Relaxed structures from a DFT study of Zr on Ta's site in TaC (Fm-3m)

They can include metastable forms and reference structures, such as a clean host or a free molecule. Learned potentials proposed many of the starting structures, and made any amorphous part.

A periodic cell (C64Ta63Zr), relaxed in PBEsol:
128
Lattice="0 8.8778 8.8778 8.8778 0 8.8778 8.8778 8.8778 0" pbc="T T T"
Ta 2.221 0.001 2.224
C 2.219 2.223 2.221
Ta 4.438 2.221 2.219
C 4.437 4.44 2.22
Ta 6.656 4.439 2.22
C 6.654 6.658 2.221
Ta 8.876 6.655 2.224
C 8.875 8.879 2.263
Ta 4.437 0.001 4.438
Ta 2.217 2.221 4.44
C 4.437 2.221 4.438
Ta 6.656 2.221 4.437
C 2.218 4.441 4.438
Ta 4.436 4.44 4.439
C 6.656 4.44 4.439
Ta 8.876 4.44 4.438
C 4.437 6.659 4.439
Ta 6.656 6.66 4.439
C 8.876 6.659 4.441
Ta 11.095 6.66 4.439
C 6.656 8.879 4.442
C 11.096 8.879 4.441
C 8.876 11.099 4.441
Ta 8.876 8.879 4.453
Ta 6.651 0.001 6.653
Ta 4.435 2.221 6.658
C 6.654 2.223 6.656
Ta 8.876 2.226 6.653
C 4.437 4.44 6.657
Ta 6.657 4.442 6.658
C 8.876 4.443 6.658
Ta 11.094 4.441 6.658
C 2.219 6.658 6.656
Ta 4.438 6.66 6.658
C 6.656 6.66 6.657
Ta 8.875 6.663 6.661
C 11.095 6.66 6.658
Ta 13.314 6.66 6.658
C 4.44 8.879 6.657
Ta 6.659 8.879 6.661
C 8.876 8.879 6.665
Ta 11.093 8.88 6.66
C 13.311 8.879 6.658
C 6.656 11.099 6.658
Ta 8.876 11.096 6.661
C 11.095 11.099 6.658
C 8.876 13.315 6.658
Ta 11.095 13.317 6.658
Zr 8.876 0.001 8.877
Ta 6.651 2.226 8.877
Ta 11.1 2.226 8.877
C 8.875 2.265 8.877
Ta 4.436 4.44 8.877
C 6.656 4.443 8.877
C 11.095 4.443 8.877
Ta 13.315 4.44 8.877
Ta 8.876 4.454 8.877
Ta 2.222 6.655 8.877
C 4.44 6.66 8.877
Ta 6.659 6.663 8.877
C 8.876 6.668 8.878
Ta 11.092 6.662 8.877
C 13.311 6.66 8.877
Ta 15.529 6.655 8.877
C 2.261 8.879 8.877
Ta 4.45 8.879 8.878
C 6.664 8.879 8.877
Ta 8.875 8.879 8.876
C 11.087 8.879 8.877
Ta 13.301 8.88 8.878
C 15.49 8.879 8.877
C 4.44 11.099 8.877
Ta 6.659 11.096 8.877
C 8.876 11.091 8.878
Ta 11.093 11.096 8.877
C 13.312 11.099 8.877
C 6.656 13.315 8.877
Ta 8.876 13.305 8.877
C 11.095 13.315 8.877
C 8.875 15.494 8.877
Ta 8.875 2.226 11.101
Ta 6.656 4.441 11.097
C 8.876 4.443 11.097
Ta 11.096 4.442 11.096
Ta 4.437 6.66 11.096
C 6.656 6.66 11.097
Ta 8.876 6.662 11.094
C 11.095 6.66 11.097
Ta 13.313 6.66 11.096
C 4.44 8.879 11.097
Ta 6.66 8.88 11.094
C 8.876 8.879 11.089
Ta 11.092 8.879 11.095
C 13.312 8.879 11.097
Ta 15.529 8.879 11.101
C 6.656 11.099 11.097
Ta 8.875 11.096 11.094
C 11.095 11.099 11.097
Ta 13.314 11.098 11.097
C 15.532 11.1 11.099
C 8.876 13.315 11.097
Ta 11.096 13.318 11.096
C 13.315 13.318 11.097
C 11.097 15.536 11.099
Ta 8.876 4.44 13.316
Ta 6.656 6.659 13.315
C 8.876 6.66 13.313
Ta 11.096 6.66 13.315
C 6.656 8.879 13.313
Ta 8.876 8.88 13.303
C 11.095 8.879 13.313
Ta 13.314 8.879 13.315
C 8.876 11.099 13.313
Ta 11.095 11.098 13.315
C 13.315 11.1 13.316
Ta 15.534 11.099 13.317
C 11.096 13.318 13.316
Ta 13.315 13.319 13.317
C 15.533 13.318 13.316
C 13.314 15.537 13.316
Ta 8.875 6.655 15.53
C 8.876 8.879 15.492
Ta 11.1 8.88 15.531
C 11.097 11.101 15.534
Ta 13.315 11.099 15.535
C 13.314 13.318 15.535
Ta 15.534 13.318 15.535
C 15.532 15.536 15.534
